Relaxed crystal structures

Y4Sb3As (Pm-3m), relaxed in r2SCAN+rVV10:
{"group": "Pm-3m", "cell": {"a": 6.097}, "sites": [["Y", "3d", 0.5, 0, 0], ["Y", "1b", 0.5, 0.5, 0.5], ["Sb", "3c", 0, 0.5, 0.5], ["As", "1a", 0, 0, 0]]}

La4Sb3As (Pm-3m), relaxed in r2SCAN+rVV10:
{"group": "Pm-3m", "cell": {"a": 6.45}, "sites": [["La", "3d", 0.5, 0, 0], ["La", "1b", 0.5, 0.5, 0.5], ["Sb", "3c", 0, 0.5, 0.5], ["As", "1a", 0, 0, 0]]}

ZnSnSbAs (R3m), relaxed in r2SCAN+rVV10:
{"group": "R3m", "cell": {"a": 4.321, "c": 20.863}, "sites": [["Zn", "3a", 0, 0, 0], ["As", "3a", 0, 0, 0.1201], ["Sn", "3a", 0, 0, 0.5053], ["Sb", "3a", 0, 0, 0.6383]]}

In2SbAs (R3m), relaxed in r2SCAN+rVV10:
{"group": "R3m", "cell": {"a": 4.457, "c": 21.871}, "sites": [["In", "3a", 0, 0, 0], ["As", "3a", 0, 0, 0.1205], ["In", "3a", 0, 0, 0.4904], ["Sb", "3a", 0, 0, 0.6194]]}

In2SbAs (P3m1), relaxed in r2SCAN+rVV10:
{"group": "P3m1", "cell": {"a": 4.444, "c": 7.331}, "sites": [["In", "1b", "1/3", "2/3", 0], ["As", "1b", "1/3", "2/3", 0.3605], ["In", "1c", "2/3", "1/3", 0.471], ["Sb", "1c", "2/3", "1/3", 0.8567]]}

In5BiSb3As (R3m), relaxed in r2SCAN+rVV10:
{"group": "R3m", "cell": {"a": 4.565, "c": 56.393}, "sites": [["In", "3a", 0, 0, 0], ["Sb", "3a", 0, 0, 0.0499], ["In", "3a", 0, 0, 0.7339], ["As", "3a", 0, 0, 0.7811], ["In", "3a", 0, 0, 0.1275], ["Bi", "3a", 0, 0, 0.1791], ["In", "3a", 0, 0, 0.8652], ["Sb", "3a", 0, 0, 0.9153], ["In", "3a", 0, 0, 0.266], ["Sb", "3a", 0, 0, 0.3161]]}

InGaSbAs (P3m1), relaxed in r2SCAN+rVV10:
{"group": "P3m1", "cell": {"a": 4.288, "c": 7.152}, "sites": [["In", "1b", "1/3", "2/3", 0], ["As", "1b", "1/3", "2/3", 0.3682], ["Ga", "1c", "2/3", "1/3", 0.4669], ["Sb", "1c", "2/3", "1/3", 0.8368]]}
